Relaxed structures from a DFT study of Cl at the Σ27 (115)[1-10] symmetric tilt grain boundary in fcc Cu

They can include metastable forms and reference structures, such as a clean host or a free molecule. Learned potentials proposed many of the starting structures, and made any amorphous part.

A slab (1 Cl and 216 Cu atoms), relaxed in r2SCAN with the first 30 atoms held:
217
Lattice="7.5851 0 0 0 13.1378 0 0 0 37.52" pbc="T T F"
Cu 1.266 6.223 17.369
Cu 3.794 6.223 17.369
Cu 6.323 6.223 17.369
Cu 1.266 12.188 17.697
Cu 3.794 12.188 17.697
Cu 6.323 12.188 17.697
Cu 0.002 4.132 17.846
Cu 2.53 4.132 17.846
Cu 5.058 4.132 17.846
Cu 1.266 9.626 17.923
Cu 3.794 9.626 17.923
Cu 6.323 9.626 17.923
Cu 0.002 1.092 18.563
Cu 2.53 1.092 18.563
Cu 5.058 1.092 18.563
Cu 0.002 7.661 18.952
Cu 2.53 7.661 18.952
Cu 5.058 7.661 18.952
Cu 1.266 3.057 19.593
Cu 3.794 3.057 19.593
Cu 6.323 3.057 19.593
Cu 0.002 10.701 19.669
Cu 2.53 10.701 19.669
Cu 5.058 10.701 19.669
Cu 1.266 5.619 19.819
Cu 3.794 5.619 19.819
Cu 6.323 5.619 19.819
Cu 1.266 12.792 20.146
Cu 3.794 12.792 20.146
Cu 6.323 12.792 20.146
Cl 2.509 9.962 5.127
Cu 2.511 5.313 6.498
Cu 5.042 5.323 6.498
Cu 7.564 5.324 6.498
Cu 1.201 9.719 6.92
Cu 3.826 9.717 6.915
Cu 6.307 9.752 7.04
Cu 2.514 2.794 7.17
Cu 5.043 2.798 7.17
Cu 7.57 2.798 7.17
Cu 1.255 0.549 7.483
Cu 3.785 0.549 7.483
Cu 6.312 0.542 7.482
Cu 6.305 7.223 7.543
Cu 1.245 7.182 7.57
Cu 3.781 7.182 7.569
Cu 5.037 11.527 8.225
Cu 7.574 11.527 8.226
Cu 2.514 11.522 8.251
Cu 1.246 4.639 8.426
Cu 3.777 4.639 8.425
Cu 6.304 4.642 8.426
Cu 0.014 8.946 8.9
Cu 2.515 8.945 8.898
Cu 5.015 8.946 8.899
Cu 1.248 2.262 9.225
Cu 3.777 2.262 9.226
Cu 6.305 2.259 9.223
Cu 2.514 6.478 9.632
Cu 5.049 6.479 9.632
Cu 7.565 6.479 9.632
Cu 1.247 13.012 9.824
Cu 3.78 13.012 9.825
Cu 6.306 13.008 9.826
Cu 1.256 10.63 10.335
Cu 3.783 10.63 10.335
Cu 6.312 10.629 10.347
Cu 2.514 4.001 10.497
Cu 5.044 4.002 10.497
Cu 7.571 4.002 10.497
Cu 6.311 8.233 10.948
Cu 1.255 8.228 10.966
Cu 3.783 8.227 10.966
Cu 2.516 1.515 11.261
Cu 5.044 1.515 11.259
Cu 7.573 1.515 11.259
Cu 1.256 5.778 11.68
Cu 3.786 5.778 11.68
Cu 6.313 5.776 11.684
Cu 2.52 12.274 11.895
Cu 5.047 12.274 11.893
Cu 7.578 12.273 11.893
Cu 0 9.912 12.441
Cu 2.525 9.914 12.44
Cu 5.051 9.912 12.44
Cu 1.257 3.221 12.527
Cu 3.786 3.222 12.526
Cu 6.315 3.221 12.525
Cu 2.526 7.498 12.992
Cu 5.057 7.498 12.991
Cu 7.58 7.498 12.991
Cu 1.256 0.788 13.375
Cu 3.784 0.788 13.376
Cu 6.313 0.788 13.372
Cu -0.001 4.987 13.671
Cu 2.527 4.988 13.668
Cu 5.056 4.987 13.67
Cu 1.262 11.583 14.017
Cu 3.79 11.582 14.017
Cu 6.319 11.582 14.011
Cu 1.268 9.148 14.481
Cu 3.793 9.148 14.481
Cu 6.323 9.148 14.475
Cu 2.526 2.528 14.602
Cu 5.054 2.528 14.602
Cu 7.581 2.528 14.603
Cu 1.267 6.68 14.951
Cu 3.797 6.68 14.951
Cu 6.324 6.679 14.953
Cu 2.524 0.13 15.631
Cu 5.053 0.129 15.629
Cu 7.58 0.13 15.63
Cu 1.265 4.366 15.723
Cu 3.792 4.366 15.723
Cu 6.321 4.365 15.723
Cu 0 10.744 16.03
Cu 2.529 10.744 16.032
Cu 5.059 10.744 16.03
Cu 0.005 8.188 16.422
Cu 2.534 8.186 16.425
Cu 5.063 8.188 16.422
Cu 1.262 2.102 16.738
Cu 3.792 2.102 16.738
Cu 6.319 2.102 16.739
Cu 1.262 8.668 20.779
Cu 3.791 8.668 20.779
Cu 6.319 8.668 20.78
Cu 0.006 1.617 21.091
Cu 2.534 1.618 21.091
Cu 5.063 1.617 21.09
Cu 0.001 4.176 21.486
Cu 2.53 4.176 21.487
Cu 5.058 4.176 21.486
Cu 1.264 10.932 21.791
Cu 3.793 10.932 21.791
Cu 6.321 10.932 21.791
Cu 2.524 6.698 21.891
Cu 5.052 6.698 21.888
Cu 7.581 6.698 21.889
Cu 1.269 0.108 22.562
Cu 3.797 0.108 22.562
Cu 6.325 0.108 22.562
Cu 2.526 9.095 22.916
Cu 5.054 9.095 22.917
Cu 7.582 9.095 22.917
Cu 1.267 2.578 23.034
Cu 3.795 2.578 23.034
Cu 6.324 2.578 23.033
Cu 1.263 5.013 23.504
Cu 3.792 5.013 23.504
Cu 6.32 5.013 23.503
Cu 0 11.553 23.845
Cu 2.528 11.553 23.844
Cu 5.056 11.553 23.845
Cu 1.256 7.357 24.147
Cu 3.785 7.357 24.147
Cu 6.313 7.357 24.146
Cu 2.527 0.925 24.519
Cu 5.055 0.926 24.519
Cu 7.584 0.925 24.519
Cu 1.259 9.79 24.994
Cu 3.787 9.79 24.994
Cu 6.315 9.79 24.994
Cu 2.526 3.345 25.073
Cu 5.055 3.345 25.073
Cu 7.582 3.344 25.073
Cu 2.521 5.705 25.628
Cu 5.05 5.705 25.628
Cu 7.577 5.704 25.628
Cu 1.257 12.342 25.834
Cu 3.786 12.343 25.834
Cu 6.314 12.342 25.835
Cu 2.517 8.085 26.261
Cu 5.046 8.085 26.261
Cu 7.574 8.085 26.261
Cu 1.256 1.654 26.541
Cu 3.784 1.654 26.541
Cu 6.312 1.654 26.542
Cu 2.515 10.569 27.024
Cu 5.043 10.569 27.024
Cu 7.572 10.569 27.024
Cu 1.256 4.063 27.182
Cu 3.784 4.063 27.181
Cu 6.313 4.063 27.182
Cu 1.25 6.443 27.697
Cu 3.778 6.443 27.697
Cu 6.307 6.443 27.698
Cu 2.515 13.042 27.89
Cu 5.044 13.042 27.89
Cu 7.572 13.042 27.89
Cu 1.248 8.829 28.3
Cu 3.776 8.829 28.3
Cu 6.305 8.829 28.3
Cu 2.516 2.352 28.581
Cu 5.044 2.352 28.581
Cu 7.573 2.352 28.581
Cu 1.249 11.212 29.096
Cu 3.777 11.212 29.096
Cu 6.305 11.212 29.096
Cu 2.514 4.981 29.314
Cu 5.043 4.981 29.314
Cu 7.571 4.981 29.314
Cu 1.25 0.649 29.977
Cu 3.778 0.649 29.977
Cu 6.306 0.649 29.977
Cu 1.255 7.127 30.049
Cu 3.783 7.127 30.049
Cu 6.312 7.127 30.049
Cu 2.514 9.375 30.354
Cu 5.043 9.375 30.355
Cu 7.571 9.375 30.354
Cu 1.251 3.174 30.468
Cu 3.78 3.174 30.468
Cu 6.308 3.174 30.468
Cu 2.512 11.903 31.02
Cu 5.04 11.904 31.02
Cu 7.569 11.903 31.02

A slab (1 Cl and 216 Cu atoms), relaxed in r2SCAN with the first 30 atoms held:
217
Lattice="7.5851 0 0 0 13.1378 0 0 0 37.52" pbc="T T F"
Cu 1.266 6.223 17.369
Cu 3.794 6.223 17.369
Cu 6.323 6.223 17.369
Cu 1.266 12.188 17.697
Cu 3.794 12.188 17.697
Cu 6.323 12.188 17.697
Cu 0.002 4.132 17.846
Cu 2.53 4.132 17.846
Cu 5.058 4.132 17.846
Cu 1.266 9.626 17.923
Cu 3.794 9.626 17.923
Cu 6.323 9.626 17.923
Cu 0.002 1.092 18.563
Cu 2.53 1.092 18.563
Cu 5.058 1.092 18.563
Cu 0.002 7.661 18.952
Cu 2.53 7.661 18.952
Cu 5.058 7.661 18.952
Cu 1.266 3.057 19.593
Cu 3.794 3.057 19.593
Cu 6.323 3.057 19.593
Cu 0.002 10.701 19.669
Cu 2.53 10.701 19.669
Cu 5.058 10.701 19.669
Cu 1.266 5.619 19.819
Cu 3.794 5.619 19.819
Cu 6.323 5.619 19.819
Cu 1.266 12.792 20.146
Cu 3.794 12.792 20.146
Cu 6.323 12.792 20.146
Cu 2.513 5.334 6.495
Cu 5.041 5.335 6.495
Cu 7.57 5.335 6.495
Cu 1.252 9.744 7.046
Cu 3.78 9.743 7.047
Cu 6.309 9.743 7.047
Cu 2.515 2.805 7.161
Cu 5.044 2.806 7.161
Cu 7.572 2.806 7.161
Cu 1.256 0.557 7.466
Cu 3.784 0.558 7.466
Cu 6.313 0.557 7.467
Cu 1.251 7.218 7.538
Cu 3.779 7.218 7.538
Cu 6.307 7.218 7.538
Cu 2.515 11.55 8.202
Cu 5.044 11.55 8.202
Cu 7.572 11.55 8.202
Cu 1.25 4.642 8.419
Cu 3.778 4.643 8.419
Cu 6.306 4.642 8.419
Cu 2.517 8.921 8.934
Cu 5.045 8.921 8.934
Cu 7.574 8.921 8.934
Cu 1.249 2.26 9.215
Cu 3.778 2.26 9.215
Cu 6.306 2.26 9.216
Cu 2.516 6.473 9.624
Cu 5.045 6.473 9.625
Cu 7.573 6.473 9.624
Cu 1.251 13.012 9.819
Cu 3.779 13.012 9.818
Cu 6.308 13.012 9.819
Cu 1.257 10.632 10.334
Cu 3.785 10.632 10.334
Cu 6.314 10.632 10.334
Cu 2.516 4 10.491
Cu 5.045 4 10.491
Cu 7.573 4 10.491
Cu 1.256 8.223 10.974
Cu 3.784 8.223 10.974
Cu 6.313 8.223 10.974
Cu 2.518 1.516 11.254
Cu 5.046 1.516 11.255
Cu 7.575 1.516 11.254
Cu 1.258 5.774 11.681
Cu 3.786 5.774 11.681
Cu 6.315 5.774 11.681
Cu 2.522 12.273 11.888
Cu 5.05 12.273 11.888
Cu 7.578 12.273 11.888
Cu 2.526 9.913 12.443
Cu 5.055 9.913 12.442
Cu 7.583 9.913 12.443
Cu 1.259 3.222 12.522
Cu 3.788 3.221 12.522
Cu 6.316 3.222 12.522
Cu 2.528 7.495 12.997
Cu 5.056 7.495 12.996
Cu 7.584 7.495 12.997
Cu 1.257 0.788 13.368
Cu 3.786 0.788 13.368
Cu 6.314 0.788 13.368
Cu 0 4.985 13.671
Cu 2.529 4.985 13.671
Cu 5.057 4.984 13.67
Cu 1.263 11.582 14.011
Cu 3.792 11.582 14.012
Cu 6.32 11.582 14.012
Cu 1.267 9.148 14.483
Cu 3.796 9.148 14.482
Cu 6.324 9.148 14.482
Cu 2.526 2.526 14.599
Cu 5.055 2.526 14.599
Cu 7.583 2.526 14.599
Cu 1.269 6.678 14.954
Cu 3.798 6.678 14.954
Cu 6.326 6.678 14.954
Cu 2.524 0.129 15.626
Cu 5.052 0.129 15.626
Cu 7.581 0.13 15.627
Cu 1.265 4.363 15.724
Cu 3.793 4.363 15.723
Cu 6.321 4.363 15.724
Cu 0.001 10.745 16.029
Cu 2.529 10.745 16.029
Cu 5.058 10.745 16.031
Cu 0.006 8.187 16.425
Cu 2.535 8.187 16.425
Cu 5.063 8.187 16.426
Cu 1.263 2.1 16.737
Cu 3.791 2.099 16.736
Cu 6.319 2.1 16.737
Cu 1.263 8.665 20.783
Cu 3.791 8.667 20.781
Cu 6.32 8.667 20.781
Cu 0.006 1.617 21.091
Cu 2.534 1.617 21.091
Cu 5.063 1.618 21.091
Cu 0.001 4.176 21.487
Cu 2.53 4.176 21.487
Cu 5.058 4.176 21.486
Cu 1.265 10.929 21.79
Cu 3.794 10.931 21.792
Cu 6.32 10.93 21.792
Cu 2.524 6.698 21.893
Cu 5.053 6.698 21.893
Cu 7.582 6.698 21.894
Cu 1.268 0.105 22.56
Cu 3.798 0.105 22.559
Cu 6.324 0.105 22.559
Cu 2.527 9.096 22.923
Cu 5.055 9.094 22.92
Cu 7.582 9.095 22.923
Cu 1.267 2.577 23.034
Cu 3.796 2.576 23.033
Cu 6.323 2.577 23.033
Cu 1.263 5.013 23.505
Cu 3.792 5.012 23.506
Cu 6.319 5.013 23.506
Cu 0 11.549 23.843
Cu 2.529 11.549 23.843
Cu 5.056 11.551 23.85
Cu 1.257 7.358 24.154
Cu 3.785 7.357 24.152
Cu 6.314 7.357 24.152
Cu 2.528 0.921 24.515
Cu 5.055 0.919 24.518
Cu 7.583 0.921 24.515
Cu 1.259 9.792 25.003
Cu 3.791 9.793 25.006
Cu 6.313 9.793 25.006
Cu 2.526 3.341 25.071
Cu 5.054 3.338 25.073
Cu 7.582 3.341 25.071
Cu 2.522 5.701 25.629
Cu 5.05 5.699 25.63
Cu 7.577 5.701 25.629
Cu 1.258 12.335 25.833
Cu 3.784 12.334 25.837
Cu 6.317 12.333 25.837
Cu 2.518 8.085 26.269
Cu 5.046 8.082 26.265
Cu 7.574 8.084 26.269
Cu 1.256 1.647 26.535
Cu 3.783 1.645 26.539
Cu 6.313 1.645 26.539
Cu 2.516 10.569 27.04
Cu 7.574 10.569 27.04
Cu 5.044 10.58 27.06
Cu 1.256 4.055 27.18
Cu 3.784 4.054 27.182
Cu 6.313 4.055 27.182
Cu 1.25 6.436 27.697
Cu 3.779 6.437 27.698
Cu 6.307 6.438 27.698
Cu 2.514 13.027 27.89
Cu 5.044 13.027 27.883
Cu 7.574 13.028 27.89
Cu 1.249 8.829 28.304
Cu 3.784 8.83 28.303
Cu 6.3 8.83 28.303
Cu 2.518 2.341 28.578
Cu 5.045 2.335 28.579
Cu 7.573 2.341 28.577
Cu 1.25 11.224 29.146
Cu 3.747 11.225 29.143
Cu 6.337 11.225 29.143
Cu 2.516 4.969 29.311
Cu 5.043 4.968 29.31
Cu 7.571 4.969 29.311
Cu 1.25 0.618 29.937
Cu 3.773 0.622 29.961
Cu 6.312 0.622 29.961
Cu 1.256 7.11 30.048
Cu 3.788 7.114 30.047
Cu 6.309 7.114 30.047
Cu 2.518 9.338 30.343
Cu 7.569 9.339 30.343
Cu 5.043 9.378 30.358
Cu 1.252 3.158 30.462
Cu 3.781 3.157 30.463
Cu 6.308 3.156 30.463
Cu 5.042 11.906 31.035
Cu 2.563 11.873 31.156
Cu 7.519 11.873 31.156
Cl 1.249 11.983 32.956

A slab (1 Cl and 215 Cu atoms), relaxed in r2SCAN with the first 30 atoms held:
216
Lattice="7.5851 0 0 0 13.1378 0 0 0 37.52" pbc="T T F"
Cu 1.266 6.223 17.369
Cu 3.794 6.223 17.369
Cu 6.323 6.223 17.369
Cu 1.266 12.188 17.697
Cu 3.794 12.188 17.697
Cu 6.323 12.188 17.697
Cu 0.002 4.132 17.846
Cu 2.53 4.132 17.846
Cu 5.058 4.132 17.846
Cu 1.266 9.626 17.923
Cu 3.794 9.626 17.923
Cu 6.323 9.626 17.923
Cu 0.002 1.092 18.563
Cu 2.53 1.092 18.563
Cu 5.058 1.092 18.563
Cu 0.002 7.661 18.952
Cu 2.53 7.661 18.952
Cu 5.058 7.661 18.952
Cu 1.266 3.057 19.593
Cu 3.794 3.057 19.593
Cu 6.323 3.057 19.593
Cu 0.002 10.701 19.669
Cu 2.53 10.701 19.669
Cu 5.058 10.701 19.669
Cu 1.266 5.619 19.819
Cu 3.794 5.619 19.819
Cu 6.323 5.619 19.819
Cu 1.266 12.792 20.146
Cu 3.794 12.792 20.146
Cu 6.323 12.792 20.146
Cu 2.512 5.335 6.496
Cu 5.041 5.335 6.496
Cu 7.569 5.335 6.496
Cu 1.252 9.744 7.047
Cu 3.78 9.744 7.047
Cu 6.309 9.744 7.047
Cu 2.515 2.806 7.161
Cu 5.043 2.806 7.162
Cu 7.572 2.806 7.162
Cu 1.256 0.558 7.467
Cu 3.784 0.558 7.466
Cu 6.313 0.557 7.467
Cu 1.25 7.218 7.538
Cu 3.778 7.218 7.538
Cu 6.306 7.218 7.538
Cu 2.515 11.55 8.202
Cu 5.043 11.55 8.202
Cu 7.572 11.55 8.202
Cu 1.249 4.642 8.419
Cu 3.778 4.643 8.419
Cu 6.306 4.642 8.419
Cu 2.517 8.921 8.934
Cu 5.045 8.921 8.935
Cu 7.574 8.921 8.934
Cu 1.249 2.26 9.216
Cu 3.777 2.26 9.216
Cu 6.305 2.26 9.216
Cu 2.516 6.473 9.625
Cu 5.044 6.473 9.625
Cu 7.573 6.473 9.624
Cu 1.251 13.012 9.819
Cu 3.779 13.012 9.819
Cu 6.307 13.012 9.819
Cu 1.256 10.632 10.334
Cu 3.785 10.632 10.334
Cu 6.313 10.632 10.334
Cu 2.516 4 10.491
Cu 5.044 4 10.491
Cu 7.573 4 10.491
Cu 1.256 8.223 10.974
Cu 3.784 8.223 10.974
Cu 6.313 8.223 10.974
Cu 2.517 1.516 11.255
Cu 5.046 1.516 11.255
Cu 7.574 1.517 11.254
Cu 1.258 5.774 11.681
Cu 3.786 5.774 11.681
Cu 6.315 5.774 11.681
Cu 2.521 12.273 11.888
Cu 5.049 12.273 11.888
Cu 7.578 12.273 11.888
Cu 2.526 9.913 12.444
Cu 5.054 9.913 12.443
Cu 7.583 9.913 12.444
Cu 1.259 3.222 12.522
Cu 3.787 3.221 12.522
Cu 6.316 3.221 12.522
Cu 2.528 7.495 12.997
Cu 5.056 7.495 12.996
Cu 7.584 7.495 12.997
Cu 1.257 0.788 13.368
Cu 3.785 0.788 13.368
Cu 6.314 0.788 13.368
Cu 0 4.984 13.671
Cu 2.529 4.984 13.671
Cu 5.057 4.984 13.67
Cu 1.263 11.582 14.012
Cu 3.792 11.582 14.012
Cu 6.319 11.582 14.012
Cu 1.267 9.148 14.483
Cu 3.796 9.147 14.482
Cu 6.324 9.148 14.482
Cu 2.526 2.526 14.6
Cu 5.054 2.526 14.599
Cu 7.583 2.526 14.6
Cu 1.269 6.677 14.954
Cu 3.798 6.678 14.954
Cu 6.326 6.677 14.954
Cu 2.523 0.129 15.626
Cu 5.052 0.129 15.626
Cu 7.581 0.129 15.627
Cu 1.264 4.363 15.724
Cu 3.793 4.363 15.723
Cu 6.321 4.363 15.724
Cu 0.001 10.745 16.029
Cu 2.529 10.745 16.029
Cu 5.058 10.745 16.031
Cu 0.006 8.186 16.425
Cu 2.534 8.187 16.425
Cu 5.063 8.187 16.425
Cu 1.262 2.1 16.737
Cu 3.791 2.1 16.736
Cu 6.319 2.099 16.737
Cu 1.263 8.672 20.779
Cu 3.791 8.671 20.779
Cu 6.32 8.671 20.778
Cu 0.006 1.617 21.09
Cu 2.534 1.617 21.09
Cu 5.062 1.619 21.09
Cu 0.001 4.176 21.485
Cu 2.53 4.175 21.485
Cu 5.058 4.175 21.483
Cu 1.264 10.936 21.794
Cu 3.792 10.936 21.796
Cu 6.32 10.936 21.796
Cu 2.523 6.699 21.886
Cu 5.053 6.698 21.886
Cu 7.583 6.7 21.885
Cu 1.268 0.11 22.562
Cu 3.798 0.111 22.562
Cu 6.324 0.111 22.561
Cu 2.526 9.099 22.915
Cu 5.054 9.1 22.915
Cu 7.583 9.099 22.915
Cu 1.267 2.578 23.033
Cu 3.795 2.577 23.032
Cu 6.323 2.577 23.033
Cu 1.263 5.012 23.5
Cu 3.791 5.011 23.5
Cu 6.319 5.011 23.5
Cu 2.528 11.561 23.852
Cu 5.056 11.561 23.854
Cu 7.584 11.561 23.852
Cu 1.257 7.358 24.142
Cu 3.784 7.357 24.135
Cu 6.315 7.357 24.136
Cu 2.526 0.926 24.52
Cu 5.055 0.924 24.524
Cu 7.583 0.926 24.52
Cu 1.258 9.795 24.989
Cu 3.789 9.794 24.993
Cu 6.313 9.793 24.993
Cu 2.525 3.34 25.071
Cu 5.054 3.337 25.074
Cu 7.582 3.339 25.072
Cu 2.522 5.701 25.619
Cu 5.049 5.703 25.614
Cu 7.575 5.701 25.618
Cu 3.782 12.345 25.848
Cu 6.317 12.345 25.848
Cu 1.257 12.349 25.851
Cu 2.517 8.087 26.249
Cu 5.045 8.08 26.246
Cu 7.574 8.086 26.25
Cu 1.256 1.646 26.552
Cu 3.78 1.647 26.551
Cu 6.317 1.647 26.551
Cu 2.514 10.57 27.019
Cu 5.044 10.579 27.038
Cu 7.574 10.569 27.02
Cu 1.256 4.056 27.174
Cu 3.787 4.062 27.174
Cu 6.31 4.062 27.174
Cu 1.249 6.437 27.68
Cu 3.775 6.444 27.682
Cu 6.308 6.445 27.682
Cu 0.008 13.046 27.928
Cu 2.496 13.046 27.928
Cu 5.045 13.034 27.89
Cu 1.249 8.819 28.28
Cu 3.786 8.832 28.281
Cu 6.298 8.832 28.281
Cu 0.001 2.347 28.587
Cu 2.504 2.348 28.587
Cu 5.045 2.353 28.582
Cu 1.249 11.199 29.109
Cu 3.742 11.226 29.108
Cu 6.341 11.225 29.107
Cu 2.521 4.989 29.295
Cu 5.043 4.996 29.297
Cu 7.565 4.989 29.296
Cu 3.779 0.648 29.939
Cu 6.308 0.645 29.939
Cu 1.254 7.125 30.034
Cu 3.784 7.129 30.033
Cu 6.308 7.129 30.033
Cu 2.516 9.353 30.323
Cu 5.043 9.386 30.336
Cu 7.569 9.353 30.323
Cu 1.252 3.241 30.451
Cu 3.779 3.189 30.451
Cu 6.311 3.187 30.45
Cu 5.04 11.915 30.987
Cu 2.57 11.861 31.096
Cu 7.508 11.855 31.098
Cl 1.246 12.455 32.769

A slab (1 Cl and 216 Cu atoms), relaxed in r2SCAN with the first 30 atoms held:
217
Lattice="7.5851 0 0 0 13.1378 0 0 0 37.52" pbc="T T F"
Cu 1.266 6.223 17.369
Cu 3.794 6.223 17.369
Cu 6.323 6.223 17.369
Cu 1.266 12.188 17.697
Cu 3.794 12.188 17.697
Cu 6.323 12.188 17.697
Cu 0.002 4.132 17.846
Cu 2.53 4.132 17.846
Cu 5.058 4.132 17.846
Cu 1.266 9.626 17.923
Cu 3.794 9.626 17.923
Cu 6.323 9.626 17.923
Cu 0.002 1.092 18.563
Cu 2.53 1.092 18.563
Cu 5.058 1.092 18.563
Cu 0.002 7.661 18.952
Cu 2.53 7.661 18.952
Cu 5.058 7.661 18.952
Cu 1.266 3.057 19.593
Cu 3.794 3.057 19.593
Cu 6.323 3.057 19.593
Cu 0.002 10.701 19.669
Cu 2.53 10.701 19.669
Cu 5.058 10.701 19.669
Cu 1.266 5.619 19.819
Cu 3.794 5.619 19.819
Cu 6.323 5.619 19.819
Cu 1.266 12.792 20.146
Cu 3.794 12.792 20.146
Cu 6.323 12.792 20.146
Cu 2.513 5.335 6.495
Cu 5.041 5.335 6.495
Cu 7.57 5.334 6.495
Cu 1.252 9.744 7.047
Cu 3.781 9.743 7.047
Cu 6.309 9.744 7.046
Cu 2.515 2.806 7.161
Cu 5.044 2.806 7.162
Cu 7.572 2.806 7.161
Cu 1.256 0.558 7.466
Cu 3.785 0.557 7.467
Cu 6.313 0.557 7.466
Cu 1.251 7.218 7.538
Cu 3.779 7.218 7.538
Cu 6.307 7.218 7.538
Cu 2.515 11.55 8.202
Cu 5.044 11.55 8.202
Cu 7.572 11.55 8.202
Cu 1.25 4.643 8.419
Cu 3.778 4.643 8.419
Cu 6.306 4.642 8.419
Cu 2.517 8.921 8.934
Cu 5.046 8.921 8.934
Cu 7.574 8.921 8.934
Cu 1.249 2.261 9.215
Cu 3.777 2.26 9.216
Cu 6.306 2.26 9.215
Cu 2.516 6.473 9.625
Cu 5.045 6.473 9.624
Cu 7.573 6.473 9.624
Cu 1.251 13.012 9.818
Cu 3.779 13.012 9.819
Cu 6.308 13.012 9.819
Cu 1.257 10.632 10.334
Cu 3.785 10.632 10.334
Cu 6.313 10.632 10.334
Cu 2.516 4 10.491
Cu 5.045 4 10.491
Cu 7.573 4 10.491
Cu 1.256 8.223 10.974
Cu 3.785 8.223 10.974
Cu 6.313 8.223 10.974
Cu 2.518 1.516 11.255
Cu 5.046 1.517 11.254
Cu 7.575 1.516 11.254
Cu 1.258 5.774 11.681
Cu 3.787 5.774 11.681
Cu 6.315 5.774 11.681
Cu 2.521 12.273 11.888
Cu 5.05 12.273 11.888
Cu 7.578 12.273 11.888
Cu 2.526 9.913 12.442
Cu 5.055 9.913 12.444
Cu 7.583 9.913 12.443
Cu 1.259 3.222 12.522
Cu 3.788 3.222 12.522
Cu 6.316 3.222 12.522
Cu 2.528 7.495 12.996
Cu 5.056 7.495 12.997
Cu 7.584 7.495 12.997
Cu 1.257 0.788 13.368
Cu 3.786 0.788 13.368
Cu 6.314 0.788 13.368
Cu 0 4.985 13.671
Cu 2.529 4.985 13.67
Cu 5.057 4.985 13.671
Cu 1.263 11.582 14.012
Cu 3.791 11.582 14.012
Cu 6.32 11.582 14.012
Cu 1.268 9.148 14.482
Cu 3.795 9.148 14.482
Cu 6.324 9.148 14.483
Cu 2.526 2.526 14.599
Cu 5.055 2.526 14.599
Cu 7.583 2.526 14.599
Cu 1.27 6.678 14.953
Cu 3.797 6.678 14.954
Cu 6.326 6.678 14.954
Cu 2.524 0.129 15.626
Cu 5.053 0.13 15.627
Cu 7.58 0.13 15.626
Cu 1.265 4.363 15.723
Cu 3.793 4.363 15.723
Cu 6.322 4.363 15.724
Cu 0.001 10.745 16.029
Cu 2.529 10.745 16.031
Cu 5.058 10.745 16.03
Cu 0.006 8.187 16.425
Cu 2.534 8.187 16.425
Cu 5.063 8.187 16.425
Cu 1.263 2.099 16.736
Cu 3.791 2.1 16.736
Cu 6.319 2.1 16.737
Cu 1.262 8.667 20.781
Cu 3.792 8.667 20.781
Cu 6.319 8.666 20.783
Cu 0.006 1.617 21.091
Cu 2.534 1.618 21.091
Cu 5.063 1.617 21.09
Cu 0.002 4.176 21.487
Cu 2.529 4.176 21.486
Cu 5.058 4.176 21.487
Cu 1.266 10.931 21.792
Cu 3.792 10.931 21.792
Cu 6.322 10.93 21.79
Cu 2.525 6.698 21.893
Cu 5.053 6.698 21.894
Cu 7.581 6.698 21.893
Cu 1.27 0.106 22.559
Cu 3.796 0.106 22.559
Cu 6.325 0.106 22.56
Cu 2.526 9.095 22.92
Cu 5.054 9.096 22.923
Cu 7.584 9.096 22.923
Cu 1.267 2.577 23.033
Cu 3.795 2.577 23.033
Cu 6.324 2.577 23.033
Cu 1.264 5.013 23.506
Cu 3.791 5.013 23.505
Cu 6.32 5.013 23.505
Cu 0 11.55 23.843
Cu 5.057 11.55 23.843
Cu 2.528 11.552 23.85
Cu 1.257 7.357 24.152
Cu 3.786 7.357 24.152
Cu 6.314 7.358 24.154
Cu -0.001 0.921 24.514
Cu 2.527 0.92 24.518
Cu 5.054 0.921 24.515
Cu 1.262 9.793 25.006
Cu 3.785 9.793 25.006
Cu 6.316 9.792 25.003
Cu 2.526 3.338 25.073
Cu 5.054 3.341 25.071
Cu 7.583 3.342 25.07
Cu 2.522 5.7 25.63
Cu 5.049 5.702 25.629
Cu 7.579 5.702 25.629
Cu 1.255 12.334 25.837
Cu 3.789 12.334 25.837
Cu 6.315 12.335 25.833
Cu 2.518 8.083 26.264
Cu 5.046 8.085 26.269
Cu 7.575 8.085 26.269
Cu 1.255 1.646 26.539
Cu 3.785 1.646 26.539
Cu 6.313 1.647 26.535
Cu 5.045 10.57 27.04
Cu 7.572 10.569 27.04
Cu 2.516 10.581 27.06
Cu 1.256 4.055 27.182
Cu 3.785 4.055 27.182
Cu 6.313 4.056 27.179
Cu 1.251 6.438 27.698
Cu 3.779 6.439 27.698
Cu 6.307 6.437 27.697
Cu 2.516 13.028 27.883
Cu 5.046 13.028 27.89
Cu 7.571 13.028 27.89
Cu 1.256 8.83 28.303
Cu 3.771 8.831 28.303
Cu 6.306 8.83 28.304
Cu 2.517 2.336 28.579
Cu 5.045 2.342 28.577
Cu 7.575 2.342 28.577
Cu 1.219 11.226 29.144
Cu 3.809 11.225 29.143
Cu 6.307 11.224 29.147
Cu 2.515 4.968 29.31
Cu 5.043 4.97 29.311
Cu 7.573 4.97 29.311
Cu 6.307 0.619 29.937
Cu 1.245 0.624 29.961
Cu 3.783 0.623 29.96
Cu 1.26 7.115 30.047
Cu 3.781 7.115 30.047
Cu 6.313 7.111 30.048
Cu 5.04 9.34 30.343
Cu 7.575 9.339 30.343
Cu 2.515 9.378 30.358
Cu 1.253 3.158 30.463
Cu 3.78 3.158 30.463
Cu 6.309 3.16 30.462
Cu 2.513 11.906 31.035
Cu 0.035 11.875 31.156
Cu 4.991 11.875 31.156
Cl 6.306 12.021 32.953
